Relaxed structures from a DFT study of interstitial H in amorphous InGaZnO4 (cooled at 270 K/ps)

They can include metastable forms and reference structures, such as a clean host or a free molecule. Learned potentials proposed many of the starting structures, and made any amorphous part.

A periodic cell (Ga24HIn24O96Zn24, charge -1), relaxed in r2SCAN:
169
Lattice="12.9558 0 0 0 12.9558 0 0 0 12.9558" pbc="T T T"
O 4.525 4.365 0.099
Ga 10.161 5.126 0.37
O 9.414 6.792 0.357
Zn 4.61 11.887 0.402
O 10.605 1.359 0.746
Zn 4.465 2.135 0.725
Zn 7.573 3.43 0.72
Ga 5.217 5.965 0.889
Ga 1.96 10.791 0.862
O 6.032 10.588 0.96
O 7.907 12.807 1.121
O 11.736 4.609 1.197
Zn 12.339 0.107 1.31
O 2.569 1.47 1.312
O 9.334 3.804 1.321
O 3.683 6.956 1.343
In 0.474 5.804 1.411
O 9.756 9.706 1.389
O 1.814 4.214 1.503
O 12.26 7.785 1.468
O 0.47 11.405 1.624
O 4.928 0.299 1.72
O 6.185 2.581 1.812
Zn 9.901 7.831 1.83
Ga 10.935 2.889 1.852
In 11.794 10.182 1.966
O 3.275 10.308 2.033
Zn 9.078 11.466 2.05
O 12.621 1.925 2.057
Ga 6.635 0.76 2.208
Ga 1.349 2.571 2.18
O 6.16 5.41 2.368
O 10.883 12.082 2.425
Zn 3.749 8.38 2.631
Ga 6.096 10.3 2.821
O 5.677 8.549 2.925
Zn 3.39 0.649 3.007
Ga 5.773 3.795 3.223
O 7.797 10.78 3.313
O 1.059 6.303 3.365
O 10.32 7.092 3.477
Zn 10.804 0.574 3.642
O 10.388 2.442 3.568
O 4.025 3.965 3.694
Zn 6.196 6.879 3.706
Zn 2.809 5.54 3.85
In 12.359 7.466 3.795
O 12.478 9.526 3.807
O 7.243 0.625 3.914
O 1.719 2.166 3.945
Ga 3.227 10.824 3.867
O 5.023 11.345 3.944
O 2.24 12.323 4.056
O 4.483 1.485 4.439
O 7.174 3.467 4.393
O 3.026 9.083 4.396
O 4.428 6.596 4.673
O 7.595 6.653 4.936
Ga 8.059 1.892 5.015
Ga 3.175 2.779 4.98
Ga 8.355 11.267 4.962
O 9.505 12.753 5.038
Zn 11.215 3.073 5.169
In 9.363 7.701 5.239
O 12.036 0.888 5.329
In 1.153 0.57 5.378
In 5.538 12.899 5.367
O 9.362 9.803 5.477
O 2.448 4.516 5.626
In 8.19 4.765 5.647
Ga 4.048 8.193 5.636
Zn 12.409 9.659 5.688
O 11.583 7.768 5.833
O 9.379 2.854 6.006
O 12.22 4.364 6.129
O 7.111 11.632 6.268
Ga 10.876 12.766 6.295
O 2.478 1.747 6.447
Zn 4.092 5.538 6.37
O 9.822 5.875 6.358
O 5.36 9.237 6.402
O 6.945 1.445 6.485
Ga 1.01 4.592 6.787
O 11.463 11.101 6.752
O 4.12 12.237 6.799
Ga 11.597 6.152 6.854
O 3.149 7.18 6.873
O 0.888 9.556 6.98
O 0.402 6.262 7.423
O 8.431 8.159 7.448
Ga 6.601 8.427 7.54
In 9.765 9.876 7.529
O 0.872 12.631 7.516
O 4.859 4.304 7.603
O 7.487 4.737 7.552
O 9.946 0.516 7.721
In 7.826 12.83 7.823
Zn 10.278 2.472 7.86
In 5.982 2.495 8.025
In 1.609 7.93 7.955
In 4.735 10.72 8.031
In 2.914 0.518 8.113
O 5.607 6.997 8.097
Zn 8.804 6.203 8.167
O 1.668 3.811 8.281
In 12.922 10.726 8.398
O 12.121 2.201 8.65
O 11.338 9.278 8.711
O 6.134 0.447 8.794
Ga 6.286 5.365 8.828
O 10.726 6.415 8.774
Ga 12.923 0.605 8.87
O 3.337 9.335 8.857
O 8.828 11.153 8.914
O 4.097 2.062 9.035
O 6.311 9.627 8.963
O 9.697 3.771 9.103
In 3.481 4.089 9.211
H 8.348 0.925 9.533
O 3.746 12.009 9.6
In 4.287 7.606 9.669
O 11.847 12.241 9.654
O 6.532 3.477 9.819
O 7.678 6.278 9.773
O 2.169 7.068 9.768
O 1.507 1.033 9.851
Ga 10.862 4.918 9.919
Ga 10.948 7.947 9.862
In 0.691 3.079 9.992
Zn 7.904 9.762 10.048
In 9.857 12.835 9.958
O 4.8 5.544 10.12
O 0.875 10.457 10.247
O 12.607 4.83 10.275
In 4.991 0.606 10.492
Ga 0.969 6.059 10.728
In 2.876 10.388 10.731
In 8.477 3.273 10.775
O 12.418 7.417 10.797
O 9.411 8.412 10.782
O 2.22 4.483 10.867
O 10.22 1.63 11.123
Zn 5.608 4.294 11.44
Zn 12.588 11.402 11.404
O 9.928 4.88 11.497
O 4.215 8.776 11.514
In 8.038 6.631 11.745
O 5.83 12.265 11.84
O 3.896 1.724 11.877
O 9.097 12.109 11.894
O 7.612 9.851 11.968
In 1.933 0.904 12.146
Zn 11.874 1.756 12.104
O 0.625 2.616 12.059
O 7.349 4.65 12.193
O 7.744 1.98 12.277
Zn 9.675 9.686 12.341
O 12.934 0.044 12.368
In 12.877 8.409 12.498
O 11.631 10.088 12.477
O 2.834 11.825 12.495
O 1.31 6.55 12.55
Ga 7.331 11.602 12.597
Ga 9.153 0.895 12.686
Zn 2.575 4.189 12.699
Zn 2.967 7.771 12.714
Zn 5.898 9.01 12.707
O 1.764 9.327 12.707
O 6.226 7.132 12.789

A periodic cell (Ga24HIn24O96Zn24, charge -1), relaxed in HSE06:
169
Lattice="12.9558 0 0 0 12.9558 0 0 0 12.9558" pbc="T T T"
O 4.522 4.381 0.092
O 9.418 6.771 0.34
Ga 10.158 5.106 0.359
Zn 4.61 11.894 0.417
O 10.611 1.374 0.728
Zn 4.468 2.11 0.724
Zn 7.588 3.421 0.72
Ga 5.204 5.975 0.889
Ga 1.958 10.782 0.857
O 6.026 10.587 0.969
O 7.902 12.812 1.125
O 11.736 4.603 1.18
Zn 12.355 0.108 1.305
O 2.577 1.463 1.303
O 9.34 3.805 1.336
O 3.685 6.975 1.339
In 0.466 5.786 1.4
O 9.779 9.713 1.392
O 1.802 4.205 1.484
O 12.263 7.762 1.454
O 0.475 11.396 1.623
O 4.938 0.305 1.738
O 6.191 2.588 1.82
Ga 10.95 2.887 1.842
Zn 9.935 7.826 1.792
O 12.638 1.927 2.025
In 11.793 10.207 1.977
O 3.263 10.308 2.04
Zn 9.083 11.475 2.056
Ga 6.644 0.769 2.221
Ga 1.36 2.563 2.167
O 6.135 5.421 2.368
O 10.891 12.1 2.404
Zn 3.761 8.391 2.634
Ga 6.1 10.307 2.826
O 5.679 8.563 2.948
Zn 3.384 0.646 3.02
Ga 5.756 3.811 3.215
O 1.047 6.292 3.345
O 7.796 10.794 3.318
O 10.344 7.11 3.455
O 10.432 2.45 3.557
Zn 10.801 0.575 3.656
O 4.013 3.951 3.701
Zn 6.199 6.885 3.709
In 12.371 7.472 3.767
O 12.48 9.523 3.794
O 7.249 0.667 3.931
O 1.729 2.139 3.929
Zn 2.796 5.528 3.858
Ga 3.229 10.816 3.871
O 5.021 11.345 3.949
O 2.245 12.309 4.077
O 7.123 3.526 4.43
O 3.035 9.081 4.41
O 4.478 1.47 4.46
O 4.429 6.589 4.683
O 7.633 6.67 4.898
Ga 7.975 1.958 5.045
Ga 3.166 2.76 4.978
Ga 8.367 11.245 4.97
O 9.551 12.677 5.012
Zn 11.182 3.111 5.16
In 9.394 7.7 5.203
O 12.052 0.844 5.331
In 1.151 0.555 5.376
In 5.535 12.89 5.372
O 9.347 9.772 5.502
O 2.438 4.498 5.627
Ga 4.051 8.182 5.643
In 8.186 4.809 5.662
Zn 12.423 9.644 5.685
O 11.615 7.755 5.8
O 9.343 2.878 5.987
O 12.214 4.366 6.132
O 9.834 5.907 6.337
O 7.124 11.663 6.257
Ga 10.884 12.731 6.287
O 2.464 1.727 6.441
Zn 4.081 5.515 6.366
O 5.346 9.23 6.423
O 6.91 1.462 6.516
Ga 1.001 4.583 6.788
Ga 11.601 6.156 6.836
O 11.468 11.072 6.76
O 4.15 12.252 6.833
O 3.159 7.168 6.883
O 0.89 9.537 6.995
O 0.4 6.254 7.416
O 7.497 4.861 7.55
O 8.412 8.187 7.488
In 9.771 9.863 7.54
O 0.878 12.611 7.521
O 4.871 4.304 7.617
Ga 6.59 8.456 7.579
O 9.938 0.505 7.689
In 7.819 12.829 7.829
Zn 10.277 2.446 7.874
In 1.607 7.907 7.938
In 4.707 10.706 8.036
In 2.904 0.514 8.111
In 5.953 2.48 8.062
Zn 8.793 6.275 8.181
O 5.603 7.037 8.168
O 1.675 3.808 8.274
In 12.923 10.709 8.397
O 12.133 2.181 8.642
O 11.345 9.258 8.705
O 6.168 0.475 8.846
Ga 6.288 5.385 8.847
O 10.713 6.414 8.785
Ga 12.93 0.588 8.866
O 3.334 9.329 8.87
O 8.844 11.158 8.899
O 4.084 2.054 9.038
O 6.319 9.698 8.954
O 9.695 3.747 9.109
In 3.477 4.08 9.207
H 8.373 0.916 9.516
O 3.739 12.001 9.599
O 11.846 12.23 9.642
In 4.244 7.591 9.685
O 1.51 1.031 9.835
O 6.546 3.505 9.799
O 7.674 6.288 9.816
O 2.138 7.074 9.762
Ga 10.852 4.91 9.91
Ga 10.945 7.945 9.873
In 9.863 12.822 9.944
In 0.689 3.076 9.97
O 4.776 5.533 10.118
Zn 7.908 9.784 10.052
O 12.603 4.824 10.241
O 0.885 10.468 10.235
In 4.972 0.573 10.495
Ga 0.952 6.051 10.726
In 2.87 10.386 10.727
In 8.472 3.286 10.769
O 2.211 4.482 10.848
O 12.397 7.402 10.823
O 9.42 8.444 10.786
O 10.24 1.594 11.105
Zn 5.616 4.321 11.44
Zn 12.596 11.397 11.4
O 9.941 4.834 11.496
O 4.195 8.772 11.509
In 8.019 6.628 11.772
O 3.897 1.697 11.874
O 9.09 12.109 11.891
O 5.827 12.279 11.86
O 0.633 2.6 12.018
O 7.603 9.871 11.97
In 1.937 0.904 12.135
Zn 11.886 1.737 12.099
O 7.353 4.648 12.199
O 7.776 1.991 12.264
Zn 9.682 9.716 12.339
O 0.006 0.034 12.367
O 1.303 6.532 12.547
In 12.866 8.403 12.506
O 11.644 10.086 12.477
O 2.837 11.809 12.494
Ga 7.326 11.616 12.605
Ga 9.176 0.898 12.657
Zn 2.579 4.203 12.684
Zn 2.944 7.771 12.717
Zn 5.895 9.02 12.693
O 1.742 9.319 12.712
O 6.222 7.138 12.798

A periodic cell (Ga24HIn24O96Zn24, charge -1), relaxed in r2SCAN:
169
Lattice="12.9558 0 0 0 12.9558 0 0 0 12.9558" pbc="T T T"
O 4.559 4.356 0.133
Ga 10.143 5.107 0.353
O 9.433 6.793 0.353
Zn 4.594 11.829 0.416
Zn 4.5 2.086 0.638
O 10.599 1.349 0.659
Zn 7.574 3.396 0.68
Ga 5.256 5.959 0.928
Ga 1.921 10.776 0.859
O 6.024 10.556 0.983
O 7.904 12.793 1.1
O 11.726 4.597 1.173
Zn 12.312 0.088 1.277
O 2.588 1.486 1.254
O 9.33 3.774 1.299
O 3.704 6.939 1.345
In 0.439 5.801 1.432
O 9.726 9.676 1.428
O 1.805 4.229 1.532
O 12.245 7.785 1.499
O 0.428 11.38 1.624
O 4.921 0.283 1.687
O 6.201 2.551 1.802
Ga 10.943 2.862 1.802
Zn 9.869 7.791 1.871
O 12.621 1.902 1.993
In 11.753 10.171 2.003
O 3.242 10.271 2.016
Ga 1.342 2.554 2.134
Zn 9.038 11.445 2.069
Ga 6.626 0.731 2.209
O 6.17 5.372 2.414
O 10.841 12.084 2.43
Zn 3.751 8.354 2.644
Ga 6.096 10.268 2.844
Zn 3.367 0.637 2.959
O 5.677 8.515 2.966
Ga 5.771 3.733 3.244
O 1.019 6.286 3.389
O 7.778 10.79 3.358
O 10.42 2.443 3.528
O 10.292 7.091 3.53
Zn 10.767 0.564 3.651
O 4.018 3.947 3.708
Zn 2.772 5.5 3.839
Zn 6.17 6.835 3.759
In 12.337 7.466 3.833
O 12.432 9.526 3.846
Ga 3.188 10.798 3.842
O 7.182 0.566 3.932
O 1.697 2.135 3.902
O 4.981 11.31 3.924
O 2.213 12.305 4.021
O 4.434 1.451 4.406
O 2.991 9.061 4.391
O 7.112 3.354 4.476
O 4.38 6.569 4.679
Ga 3.144 2.751 4.954
O 7.594 6.602 4.964
Ga 8.302 11.315 5.021
Ga 8.026 1.737 5.14
Zn 11.211 3.019 5.143
O 9.419 12.857 5.114
In 1.125 0.546 5.347
O 12.013 0.871 5.292
In 9.334 7.705 5.299
In 5.479 12.863 5.336
O 9.34 9.837 5.481
O 2.381 4.474 5.611
In 8.211 4.701 5.603
Ga 4.008 8.164 5.629
Zn 12.313 9.67 5.723
O 11.554 7.737 5.873
O 9.347 2.816 6.007
O 12.159 4.225 6.283
O 7.027 11.599 6.297
Ga 10.837 12.83 6.346
O 2.428 1.741 6.427
Zn 3.983 5.513 6.385
O 9.798 5.83 6.404
O 5.321 9.204 6.405
O 6.801 1.315 6.558
O 11.399 11.138 6.764
O 4.09 12.212 6.802
Ga 1.003 4.496 6.851
Ga 11.581 6.122 6.896
O 3.107 7.183 6.886
O 0.803 9.532 7.008
O 0.398 6.194 7.412
O 8.43 8.164 7.428
O 7.409 4.624 7.518
Ga 6.602 8.425 7.536
In 9.684 9.953 7.539
O 0.843 12.638 7.51
O 4.817 4.359 7.628
O 10.237 0.706 7.828
Zn 10.562 2.659 7.819
In 6.243 2.76 7.893
In 1.547 7.901 7.955
In 4.624 10.619 7.997
In 2.911 0.517 8.079
O 5.586 7.021 8.106
Zn 8.85 6.096 8.182
H 8.649 1.517 8.309
O 1.799 3.804 8.329
In 6.985 12.484 8.251
In 12.881 10.756 8.409
O 12.283 2.303 8.706
Ga 6.261 5.43 8.848
O 10.77 6.455 8.778
O 11.243 9.371 8.763
Ga 12.938 0.637 8.878
O 4.409 1.914 8.876
O 3.269 9.299 8.869
O 8.737 11.235 8.925
O 9.752 3.893 9.03
O 6.32 9.625 8.956
O 8.065 1.392 9.081
In 3.616 3.938 9.298
O 3.71 11.97 9.575
O 7.707 6.28 9.729
In 4.232 7.589 9.682
O 11.866 12.279 9.678
O 1.586 1.038 9.821
O 6.471 3.601 9.827
O 2.119 7.096 9.79
In 9.825 12.886 9.808
Ga 10.935 7.986 9.868
In 0.785 3.107 10.036
Ga 10.915 4.97 9.951
Zn 7.895 9.739 10.077
O 4.786 5.588 10.158
O 12.655 4.839 10.306
O 0.833 10.42 10.255
In 5.06 0.501 10.401
In 8.464 3.245 10.65
In 2.831 10.373 10.746
Ga 0.987 6.064 10.766
O 12.371 7.411 10.832
O 9.372 8.381 10.787
O 2.301 4.468 10.908
O 10.188 1.631 11.015
Zn 12.536 11.38 11.399
Zn 5.63 4.36 11.478
O 9.925 4.878 11.479
O 4.202 8.777 11.523
In 8.057 6.62 11.726
O 3.941 1.668 11.772
O 5.799 12.202 11.838
O 9.007 12.187 11.752
Zn 11.863 1.7 12.021
O 7.63 9.848 12
In 1.956 0.883 12.112
O 0.614 2.573 12.053
O 7.722 1.992 12.203
O 7.385 4.66 12.188
O 12.947 0.015 12.35
Zn 9.652 9.596 12.386
In 12.845 8.408 12.522
O 11.579 10.074 12.488
O 2.817 11.803 12.504
Ga 9.136 0.913 12.598
O 1.312 6.537 12.579
Ga 7.338 11.611 12.577
Zn 2.966 7.775 12.739
Zn 5.895 8.997 12.723
O 1.738 9.309 12.705
Zn 2.615 4.258 12.759
O 6.25 7.121 12.802

A periodic cell (Ga24HIn24O96Zn24, charge -1), relaxed in HSE06:
169
Lattice="12.9558 0 0 0 12.9558 0 0 0 12.9558" pbc="T T T"
O 4.556 4.383 0.122
Ga 10.136 5.084 0.348
O 9.431 6.768 0.345
Zn 4.604 11.838 0.416
O 10.615 1.355 0.634
Zn 4.507 2.043 0.63
Zn 7.589 3.389 0.676
Ga 5.247 5.98 0.911
Ga 1.921 10.764 0.862
O 6.011 10.552 0.997
O 7.9 12.794 1.101
O 2.599 1.476 1.244
O 11.722 4.586 1.157
Zn 12.326 0.082 1.27
O 9.338 3.764 1.312
O 3.712 6.968 1.341
In 0.423 5.782 1.424
O 9.742 9.676 1.436
O 1.793 4.224 1.52
O 12.232 7.755 1.494
O 0.424 11.361 1.619
O 4.934 0.281 1.704
O 6.197 2.558 1.797
Ga 10.959 2.849 1.79
Zn 9.88 7.782 1.85
O 12.64 1.901 1.955
In 11.746 10.189 2.021
O 3.224 10.268 2.036
Ga 1.355 2.544 2.117
Zn 9.035 11.448 2.079
Ga 6.636 0.739 2.213
O 6.141 5.397 2.402
O 10.845 12.092 2.404
Zn 3.763 8.37 2.654
Ga 6.095 10.283 2.854
Zn 3.363 0.628 2.968
O 5.676 8.536 3.005
Ga 5.738 3.762 3.211
O 0.981 6.268 3.378
O 7.771 10.81 3.376
O 10.455 2.427 3.508
O 10.283 7.101 3.526
Zn 10.749 0.544 3.671
O 3.994 3.94 3.706
Zn 2.741 5.486 3.835
Zn 6.164 6.84 3.761
In 12.318 7.458 3.814
O 12.42 9.507 3.841
O 7.202 0.611 3.935
O 1.703 2.11 3.883
Ga 3.192 10.794 3.858
O 4.979 11.321 3.937
O 2.211 12.292 4.038
O 4.427 1.439 4.417
O 2.998 9.066 4.417
O 7.05 3.438 4.475
O 4.362 6.565 4.679
Ga 3.131 2.733 4.942
O 7.599 6.623 4.961
Ga 8.307 11.306 5.043
Ga 7.918 1.845 5.125
Zn 11.165 3.022 5.139
O 9.482 12.762 5.1
In 1.127 0.534 5.344
O 12.034 0.838 5.291
In 9.337 7.704 5.292
In 5.477 12.87 5.35
O 9.303 9.806 5.522
O 2.351 4.453 5.605
In 8.183 4.739 5.625
Ga 4.015 8.154 5.638
Zn 12.329 9.642 5.726
O 11.556 7.719 5.856
O 9.288 2.846 5.952
O 12.121 4.193 6.322
O 7.031 11.652 6.306
Ga 10.863 12.795 6.34
O 2.418 1.726 6.419
Zn 3.951 5.487 6.361
O 9.787 5.851 6.407
O 5.314 9.197 6.425
O 6.744 1.377 6.544
Ga 0.976 4.473 6.849
O 11.414 11.104 6.777
O 4.104 12.217 6.821
Ga 11.567 6.122 6.9
O 3.137 7.173 6.911
O 0.803 9.502 7.029
O 0.391 6.182 7.377
O 7.393 4.658 7.529
O 8.423 8.168 7.47
O 0.862 12.615 7.517
O 4.815 4.388 7.637
Ga 6.603 8.467 7.57
In 9.701 9.936 7.556
O 10.279 0.719 7.798
Zn 10.621 2.654 7.853
In 6.219 2.781 7.909
In 1.548 7.867 7.936
In 4.594 10.612 7.995
In 2.921 0.524 8.074
Zn 8.839 6.152 8.189
O 5.614 7.082 8.208
H 8.659 1.508 8.266
O 1.793 3.806 8.322
In 6.987 12.476 8.274
In 12.889 10.738 8.412
O 12.321 2.273 8.736
O 10.77 6.455 8.79
O 11.252 9.354 8.773
Ga 0.018 0.61 8.888
O 4.39 1.939 8.88
Ga 6.262 5.448 8.868
O 3.274 9.288 8.882
O 6.356 9.743 8.917
O 8.769 11.253 8.907
O 8.1 1.37 9.048
O 9.769 3.879 9.031
In 3.603 3.95 9.281
O 3.71 11.959 9.571
In 4.189 7.569 9.704
O 11.874 12.268 9.668
O 1.615 1.032 9.815
O 6.489 3.596 9.825
O 7.726 6.244 9.765
O 2.088 7.089 9.78
In 9.845 12.906 9.773
Ga 10.93 7.984 9.888
In 0.8 3.105 10.034
Ga 10.914 4.966 9.954
Zn 7.909 9.786 10.084
O 4.773 5.571 10.156
O 0.848 10.429 10.247
O 12.657 4.832 10.285
In 5.069 0.479 10.37
In 8.471 3.261 10.636
In 2.833 10.376 10.739
Ga 0.971 6.058 10.774
O 9.366 8.395 10.794
O 2.299 4.472 10.894
O 12.348 7.396 10.866
O 10.22 1.619 10.991
Zn 12.541 11.372 11.395
Zn 5.639 4.359 11.477
O 9.934 4.838 11.48
O 4.181 8.775 11.518
In 8.046 6.617 11.745
O 9.006 12.207 11.729
O 3.959 1.627 11.765
O 5.803 12.225 11.847
Zn 11.892 1.683 12.016
O 0.645 2.555 12.03
O 7.631 9.884 12.004
In 1.975 0.872 12.098
O 7.764 2.01 12.186
O 7.385 4.666 12.199
O 0.024 0.003 12.343
Zn 9.653 9.614 12.39
In 12.827 8.4 12.542
O 11.581 10.065 12.479
O 2.821 11.779 12.508
Ga 9.172 0.927 12.555
O 1.303 6.521 12.583
Ga 7.346 11.649 12.566
Zn 2.943 7.782 12.747
Zn 5.897 9.017 12.716
O 1.708 9.299 12.72
Zn 2.622 4.269 12.751
O 6.253 7.141 12.796
